Relaxed structures from a DFT study of interstitial Al at the 90° Shockley partial in Si (Fd-3m)

They can include metastable forms and reference structures, such as a clean host or a free molecule. Learned potentials proposed many of the starting structures, and made any amorphous part.

The defect in the dipole's cell (AlSi576, charge +1), relaxed in r2SCAN:
577
Lattice="18.8602 -18.9094 0.0129 21.0645 18.9094 -0.0214 0 0 15.3992" pbc="T T T"
Si 19.651 -16.153 0.024
Si 21.836 -15.347 0.021
Si 15.073 -12.996 0.014
Si 21.739 -12.991 0.014
Si 17.294 -12.204 0.016
Si 23.924 -12.162 0.012
Si 10.54 -9.851 0.02
Si 17.26 -9.839 0.012
Si 23.896 -9.821 0.007
Si 19.485 -9.055 0.011
Si 19.514 -6.695 0.011
Si 26.122 -6.701 -0.001
Si 8.258 -5.882 0.01
Si 15.068 -5.9 0.004
Si 21.741 -5.905 0.008
Si 28.335 -5.934 0.021
Si 28.377 -3.589 0.029
Si 15.165 -3.533 0.003
Si 21.842 -3.546 0.008
Si 3.694 -2.763 0.027
Si 17.438 -2.758 0.003
Si 24.076 -2.757 0.001
Si 17.733 -0.408 0.012
Si 19.969 0.398 -0.006
Si 20.252 2.748 0.005
Si 34.015 2.73 0.009
Si 7.342 2.79 0.002
Si 13.743 2.895 0.016
Si 29.309 3.431 0.05
Si 22.502 3.541 0.004
Si 36.233 3.549 0.006
Si 15.951 3.607 0.006
Si 29.351 5.831 0.02
Si 16.012 5.942 0.008
Si 22.612 5.899 0.004
Si 18.221 6.714 0.002
Si 24.856 6.675 0.005
Si 31.591 6.663 0.01
Si 24.89 9.041 0.004
Si 11.641 9.063 -0.011
Si 18.244 9.061 0.005
Si 13.846 9.827 0.023
Si 20.458 9.835 0.005
Si 27.124 9.826 0.013
Si 20.433 12.185 0.011
Si 27.104 12.202 0.002
Si 16.014 12.948 -0.014
Si 22.638 12.984 0.001
Si 22.554 15.342 0.005
Si 18.108 16.122 -0.011
Si 3.39 -0.401 0.101
Si 1.143 0.401 0.068
Si 7.635 0.427 0.072
Si 13.822 12.161 0.055
Si 30.592 -2.856 0.154
Si 13.348 0.613 0.262
Si 31.12 -0.618 0.693
Si 11.137 0.617 1.255
Si 33.341 -0.595 1.643
Si 11.721 -3.426 1.804
Si 10.578 2.868 1.76
Si 16.327 -16.15 1.945
Si 18.528 -15.348 1.945
Si 18.423 -12.991 1.939
Si 25.024 -12.959 1.922
Si 13.894 -12.257 1.937
Si 20.63 -12.2 1.937
Si 13.891 -9.864 1.928
Si 20.595 -9.844 1.932
Si 27.185 -9.82 1.906
Si 16.13 -9.065 1.938
Si 29.403 -9.096 1.925
Si 9.424 -9.033 1.944
Si 22.803 -9.045 1.934
Si 29.397 -6.776 1.931
Si 16.163 -6.688 1.94
Si 22.829 -6.695 1.931
Si 9.433 -6.632 1.93
Si 18.409 -5.91 1.937
Si 25.044 -5.913 1.924
Si 11.687 -5.825 1.868
Si 25.132 -3.562 1.926
Si 18.511 -3.546 1.939
Si 33.744 -2.885 1.93
Si 20.761 -2.754 1.93
Si 14.056 -2.702 1.907
Si 21.034 -0.402 1.913
Si 27.595 -0.433 1.882
Si 23.304 0.387 1.864
Si 37.704 0.398 1.917
Si 23.609 2.736 1.917
Si 4.082 2.759 1.937
Si 16.962 2.757 1.936
Si 32.723 3.39 1.928
Si 19.186 3.549 1.932
Si 25.901 3.489 1.915
Si 6.231 3.608 1.906
Si 12.711 3.73 1.921
Si 32.715 5.807 1.918
Si 19.29 5.906 1.93
Si 25.98 5.865 1.92
Si 12.733 6.038 1.93
Si 14.947 6.741 1.933
Si 21.517 6.692 1.929
Si 8.342 6.768 1.861
Si 21.555 9.049 1.932
Si 28.263 9.029 1.936
Si 14.95 9.069 1.944
Si 23.779 9.84 1.927
Si 17.147 9.854 1.929
Si 17.112 12.199 1.928
Si 23.759 12.204 1.929
Si 19.308 12.984 1.925
Si 25.982 13.004 1.929
Si 19.213 15.334 1.919
Si 21.4 16.138 1.917
Si 21.083 18.495 1.925
Si 31.59 -6.01 2.02
Si 4.842 -3.539 1.955
Si 27.348 -2.79 1.955
Si 7.064 -2.706 1.959
Si 14.528 -0.374 2.007
Si 4.503 0.415 2.017
Si 16.744 0.402 1.959
Si 30.373 2.645 2.027
Si 28.24 6.63 1.958
Si 31.572 -3.685 2.087
Si 6.81 -0.339 2.114
Si 29.786 0.343 2.329
Si 11.238 -0.343 3.461
Si 34.257 0.344 3.676
Si 9.471 3.685 3.696
Si 26.086 -9.072 3.838
Si 12.774 -9.033 3.845
Si 26.087 -6.746 3.849
Si 12.791 -6.633 3.823
Si 21.84 -3.553 3.85
Si 24.066 -2.763 3.846
Si 10.663 -2.65 3.753
Si 24.282 -0.409 3.822
Si 36.568 -0.419 3.794
Si 1.097 0.398 3.85
Si 26.499 0.367 3.774
Si 33.985 2.71 3.822
Si 13.684 2.783 3.827
Si 22.514 3.536 3.843
Si 36.21 3.533 3.836
Si 22.623 5.897 3.846
Si 9.45 6.009 3.764
Si 31.6 6.64 3.849
Si 24.868 6.68 3.842
Si 24.908 9.055 3.845
Si 27.149 12.248 3.846
Si 22.619 12.982 3.848
Si 22.52 15.338 3.844
Si 18.108 16.144 3.842
Si 19.65 -16.151 3.87
Si 21.835 -15.345 3.87
Si 15.064 -13.011 3.857
Si 21.734 -12.994 3.862
Si 17.288 -12.215 3.861
Si 23.925 -12.196 3.857
Si 10.543 -9.866 3.86
Si 17.26 -9.851 3.858
Si 23.887 -9.854 3.854
Si 19.485 -9.063 3.857
Si 19.516 -6.703 3.856
Si 28.302 -6.044 3.852
Si 15.052 -5.872 3.863
Si 21.74 -5.908 3.854
Si 8.322 -5.8 3.863
Si 28.322 -3.738 3.86
Si 34.812 -3.601 3.885
Si 15.124 -3.494 3.869
Si 8.316 -3.388 3.854
Si 3.657 -2.77 3.866
Si 17.416 -2.744 3.865
Si 3.336 -0.41 3.871
Si 17.715 -0.394 3.92
Si 13.433 0.425 3.9
Si 19.984 0.396 3.87
Si 20.263 2.748 3.853
Si 26.974 2.695 3.873
Si 7.299 2.893 3.857
Si 15.899 3.556 3.856
Si 29.349 5.824 3.911
Si 15.989 5.909 3.859
Si 18.202 6.696 3.854
Si 11.642 6.774 3.851
Si 18.23 9.049 3.854
Si 11.636 9.093 3.857
Si 13.854 9.817 3.877
Si 20.441 9.836 3.853
Si 27.147 9.857 3.853
Si 13.838 12.139 3.908
Si 20.411 12.192 3.851
Si 16.013 12.965 3.864
Si 30.455 -2.871 4.02
Si 29.31 3.427 3.971
Si 7.724 0.606 4.122
Si 29.885 -0.623 4.52
Si 9.921 0.61 5.125
Si 27.677 -0.621 5.521
Si 10.45 2.855 5.628
Si 11.711 -3.436 5.738
Si 33.403 -0.418 5.72
Si 37.687 0.391 5.724
Si 8.356 6.747 5.714
Si 16.303 -16.158 5.785
Si 18.511 -15.36 5.792
Si 18.413 -13.001 5.789
Si 25.022 -12.945 5.795
Si 13.939 -12.207 5.782
Si 20.621 -12.211 5.788
Si 20.584 -9.855 5.785
Si 13.913 -9.831 5.769
Si 27.191 -9.83 5.759
Si 22.792 -9.063 5.779
Si 29.397 -9.067 5.793
Si 9.422 -9.039 5.782
Si 16.148 -9.05 5.78
Si 16.177 -6.683 5.777
Si 22.81 -6.718 5.78
Si 29.392 -6.746 5.8
Si 9.432 -6.641 5.782
Si 31.597 -6.003 5.84
Si 18.421 -5.908 5.779
Si 25.02 -5.949 5.773
Si 11.681 -5.834 5.762
Si 4.826 -3.556 5.777
Si 25.077 -3.614 5.775
Si 18.526 -3.549 5.777
Si 27.286 -2.904 5.763
Si 20.774 -2.754 5.776
Si 33.695 -2.78 5.789
Si 7.033 -2.71 5.767
Si 14.017 -2.697 5.818
Si 21.051 -0.403 5.787
Si 4.339 0.408 5.81
Si 16.584 0.407 5.845
Si 23.287 0.4 5.767
Si 16.949 2.75 5.784
Si 23.589 2.749 5.777
Si 4.083 2.771 5.782
Si 19.183 3.54 5.775
Si 25.86 3.525 5.774
Si 32.847 3.521 5.772
Si 6.238 3.63 5.8
Si 12.661 3.587 5.754
Si 12.703 5.932 5.762
Si 19.289 5.9 5.776
Si 25.964 5.891 5.776
Si 32.778 5.893 5.768
Si 14.914 6.7 5.785
Si 21.519 6.683 5.771
Si 28.219 6.664 5.804
Si 14.933 9.041 5.8
Si 21.555 9.041 5.77
Si 28.254 9.049 5.785
Si 17.137 9.832 5.782
Si 23.779 9.829 5.77
Si 17.11 12.179 5.784
Si 23.754 12.193 5.765
Si 19.303 12.986 5.775
Si 25.974 12.989 5.768
Si 19.214 15.343 5.771
Si 21.405 16.142 5.771
Si 21.103 18.504 5.751
Si 31.573 -3.681 5.889
Si 6.542 -0.375 5.873
Si 14.263 -0.335 5.947
Si 30.622 2.691 5.877
Si 31.208 0.384 6.141
Si 9.82 -0.373 7.308
Si 26.747 0.329 7.526
Si 10.411 -2.682 7.595
Si 24.43 -0.414 7.634
Si 34.496 0.409 7.623
Si 9.466 3.677 7.587
Si 9.441 5.999 7.641
Si 19.647 -16.154 7.716
Si 21.833 -15.349 7.719
Si 15.074 -12.994 7.713
Si 21.737 -12.993 7.713
Si 17.295 -12.203 7.716
Si 23.922 -12.164 7.712
Si 10.539 -9.848 7.707
Si 17.26 -9.838 7.711
Si 23.893 -9.824 7.708
Si 12.782 -9.055 7.696
Si 19.485 -9.055 7.71
Si 26.101 -9.045 7.684
Si 12.813 -6.669 7.675
Si 19.514 -6.695 7.71
Si 26.116 -6.707 7.699
Si 8.258 -5.882 7.707
Si 15.068 -5.899 7.705
Si 21.741 -5.905 7.706
Si 28.328 -5.946 7.72
Si 28.361 -3.606 7.725
Si 34.788 -3.593 7.708
Si 8.188 -3.509 7.696
Si 15.166 -3.532 7.704
Si 21.842 -3.546 7.706
Si 3.693 -2.762 7.715
Si 17.438 -2.758 7.703
Si 24.075 -2.758 7.696
Si 17.733 -0.408 7.712
Si 36.709 -0.419 7.687
Si 1.135 0.399 7.704
Si 19.969 0.398 7.693
Si 20.252 2.747 7.704
Si 27.006 2.688 7.659
Si 34.017 2.74 7.698
Si 7.343 2.79 7.7
Si 13.743 2.896 7.716
Si 29.31 3.432 7.732
Si 22.502 3.541 7.703
Si 15.951 3.607 7.706
Si 36.236 3.552 7.702
Si 29.35 5.831 7.716
Si 16.012 5.942 7.708
Si 22.612 5.899 7.701
Si 11.645 6.742 7.682
Si 18.221 6.713 7.702
Si 24.856 6.675 7.704
Si 31.589 6.668 7.678
Si 24.89 9.042 7.701
Si 11.641 9.065 7.69
Si 18.244 9.061 7.704
Si 13.846 9.831 7.726
Si 20.457 9.837 7.694
Si 27.124 9.827 7.711
Si 20.431 12.188 7.686
Si 27.104 12.202 7.699
Si 16.006 12.97 7.704
Si 22.637 12.986 7.692
Si 22.553 15.344 7.686
Si 18.101 16.129 7.698
Si 30.574 -2.881 7.846
Si 3.386 -0.401 7.768
Si 7.636 0.428 7.767
Si 13.82 12.166 7.759
Si 13.348 0.613 7.962
Si 31.033 -0.623 8.293
Si 11.136 0.617 8.956
Si 33.217 -0.538 9.35
Si 11.72 -3.425 9.504
Si 10.578 2.868 9.46
Si 16.334 -16.17 9.636
Si 18.531 -15.352 9.648
Si 18.421 -12.996 9.638
Si 25.025 -12.959 9.622
Si 13.894 -12.259 9.635
Si 20.628 -12.203 9.637
Si 13.892 -9.864 9.631
Si 20.592 -9.848 9.632
Si 27.185 -9.819 9.606
Si 16.13 -9.066 9.639
Si 29.404 -9.093 9.626
Si 9.424 -9.035 9.639
Si 22.8 -9.048 9.634
Si 29.396 -6.773 9.634
Si 16.163 -6.689 9.641
Si 22.824 -6.699 9.631
Si 9.432 -6.633 9.628
Si 18.409 -5.911 9.636
Si 25.038 -5.919 9.624
Si 11.685 -5.824 9.568
Si 25.12 -3.569 9.624
Si 4.842 -3.538 9.648
Si 18.512 -3.547 9.639
Si 20.761 -2.755 9.628
Si 14.056 -2.702 9.607
Si 21.034 -0.402 9.611
Si 27.562 -0.449 9.568
Si 23.304 0.387 9.56
Si 37.814 0.394 9.574
Si 23.61 2.736 9.616
Si 4.081 2.758 9.633
Si 16.963 2.756 9.636
Si 19.188 3.548 9.632
Si 25.903 3.487 9.61
Si 32.696 3.461 9.57
Si 6.231 3.608 9.604
Si 12.711 3.731 9.621
Si 19.292 5.903 9.628
Si 25.981 5.864 9.618
Si 32.702 5.857 9.598
Si 12.733 6.038 9.63
Si 14.947 6.741 9.634
Si 21.518 6.693 9.626
Si 8.343 6.768 9.561
Si 28.262 9.029 9.635
Si 14.951 9.069 9.644
Si 21.555 9.052 9.625
Si 23.78 9.841 9.624
Si 17.149 9.852 9.628
Si 17.118 12.197 9.626
Si 23.76 12.205 9.622
Si 19.323 12.959 9.612
Si 25.982 13.005 9.625
Si 19.247 15.301 9.591
Si 21.423 16.13 9.609
Si 21.162 18.494 9.593
Si 31.589 -6 9.722
Si 27.334 -2.803 9.65
Si 33.722 -2.831 9.661
Si 7.063 -2.706 9.655
Si 14.527 -0.373 9.708
Si 4.496 0.413 9.698
Si 16.744 0.401 9.659
Si 30.367 2.643 9.717
Si 28.241 6.63 9.655
Si 31.56 -3.672 9.796
Si 6.806 -0.339 9.805
Si 29.751 0.331 10.002
Si 11.235 -0.342 11.162
Al 34.748 0.283 11.388
Si 32.404 0.773 11.361
Si 9.47 3.685 11.395
Si 26.085 -9.073 11.538
Si 12.772 -9.032 11.545
Si 26.084 -6.746 11.549
Si 12.79 -6.632 11.523
Si 24.061 -2.766 11.546
Si 10.66 -2.649 11.453
Si 36.969 -0.539 11.532
Si 24.274 -0.411 11.522
Si 1.129 0.398 11.548
Si 26.489 0.364 11.47
Si 13.683 2.783 11.526
Si 33.842 2.773 11.521
Si 36.194 3.446 11.538
Si 22.516 3.537 11.542
Si 22.624 5.9 11.546
Si 9.45 6.009 11.463
Si 24.87 6.68 11.541
Si 18.234 9.042 11.55
Si 24.908 9.056 11.544
Si 20.422 12.183 11.549
Si 27.147 12.25 11.546
Si 22.627 12.977 11.546
Si 22.534 15.332 11.542
Si 18.189 16.036 11.548
Si 19.658 -16.154 11.57
Si 21.84 -15.345 11.57
Si 15.034 -13.062 11.558
Si 21.735 -12.995 11.562
Si 17.269 -12.248 11.561
Si 23.927 -12.196 11.556
Si 10.539 -9.859 11.56
Si 17.246 -9.872 11.558
Si 23.886 -9.854 11.554
Si 19.475 -9.077 11.557
Si 19.51 -6.713 11.556
Si 28.298 -6.043 11.553
Si 15.051 -5.872 11.562
Si 21.734 -5.914 11.555
Si 8.321 -5.803 11.563
Si 28.308 -3.737 11.562
Si 21.836 -3.557 11.55
Si 34.84 -3.585 11.578
Si 15.124 -3.494 11.568
Si 8.313 -3.389 11.553
Si 3.667 -2.77 11.565
Si 17.416 -2.744 11.565
Si 3.357 -0.409 11.57
Si 17.717 -0.394 11.62
Si 13.43 0.425 11.6
Si 19.986 0.396 11.57
Si 20.265 2.748 11.553
Si 26.97 2.692 11.57
Si 7.297 2.893 11.556
Si 15.899 3.555 11.556
Si 29.347 5.822 11.609
Si 15.99 5.907 11.558
Si 18.204 6.691 11.551
Si 31.593 6.651 11.55
Si 11.642 6.776 11.551
Si 11.638 9.096 11.558
Si 13.856 9.822 11.576
Si 20.447 9.829 11.551
Si 27.146 9.858 11.553
Si 13.843 12.147 11.607
Si 16.021 12.971 11.558
Si 30.437 -2.865 11.725
Si 29.306 3.419 11.666
Si 7.712 0.604 11.822
Si 29.849 -0.62 12.229
Si 9.912 0.608 12.825
Si 27.645 -0.623 13.232
Si 10.447 2.853 13.328
Si 11.71 -3.436 13.438
Si 33.361 -0.436 13.406
Si 8.356 6.748 13.413
Si 16.316 -16.176 13.497
Si 18.519 -15.361 13.491
Si 18.413 -13.004 13.49
Si 25.023 -12.945 13.495
Si 13.935 -12.214 13.484
Si 20.622 -12.212 13.487
Si 20.582 -9.857 13.485
Si 13.913 -9.835 13.465
Si 27.192 -9.829 13.459
Si 16.147 -9.053 13.48
Si 22.79 -9.065 13.478
Si 29.397 -9.065 13.493
Si 9.422 -9.042 13.489
Si 16.177 -6.685 13.476
Si 22.807 -6.719 13.48
Si 29.391 -6.743 13.5
Si 9.431 -6.643 13.485
Si 25.018 -5.951 13.474
Si 31.596 -6 13.539
Si 18.42 -5.91 13.479
Si 11.679 -5.833 13.462
Si 4.826 -3.555 13.482
Si 18.526 -3.55 13.477
Si 25.07 -3.617 13.478
Si 27.278 -2.907 13.47
Si 20.774 -2.754 13.478
Si 33.697 -2.796 13.471
Si 7.033 -2.709 13.47
Si 14.016 -2.696 13.517
Si 21.052 -0.404 13.489
Si 4.33 0.406 13.526
Si 16.584 0.407 13.544
Si 23.289 0.4 13.47
Si 37.835 0.395 13.489
Si 16.95 2.75 13.483
Si 23.59 2.749 13.477
Si 4.084 2.77 13.484
Si 19.184 3.54 13.475
Si 25.863 3.524 13.476
Si 6.239 3.629 13.5
Si 12.659 3.585 13.453
Si 32.818 3.568 13.52
Si 12.702 5.931 13.461
Si 19.29 5.9 13.476
Si 25.965 5.89 13.476
Si 32.763 5.925 13.485
Si 14.913 6.698 13.483
Si 21.519 6.684 13.472
Si 28.22 6.662 13.505
Si 14.935 9.039 13.498
Si 21.555 9.043 13.474
Si 28.253 9.048 13.484
Si 17.141 9.822 13.475
Si 23.78 9.828 13.472
Si 17.121 12.166 13.472
Si 23.755 12.192 13.47
Si 19.323 12.953 13.486
Si 25.974 12.99 13.47
Si 19.257 15.299 13.499
Si 21.433 16.132 13.479
Si 21.203 18.502 13.488
Si 31.567 -3.676 13.588
Si 6.537 -0.375 13.582
Si 14.263 -0.334 13.646
Si 30.611 2.691 13.583
Si 31.163 0.37 13.906
Si 9.818 -0.373 15.009
Si 26.749 0.332 15.244
Si 10.41 -2.682 15.296
Si 24.432 -0.415 15.34
Si 34.516 0.402 15.267
Si 9.466 3.676 15.287
Si 9.441 5.999 15.34
Si 12.782 -9.057 15.395
Si 26.104 -9.04 15.384
Si 12.813 -6.67 15.372
Si 34.803 -3.623 15.386
Si 8.187 -3.509 15.399
Si 36.725 -0.424 15.36
Si 27.005 2.691 15.366
Si 11.645 6.74 15.381
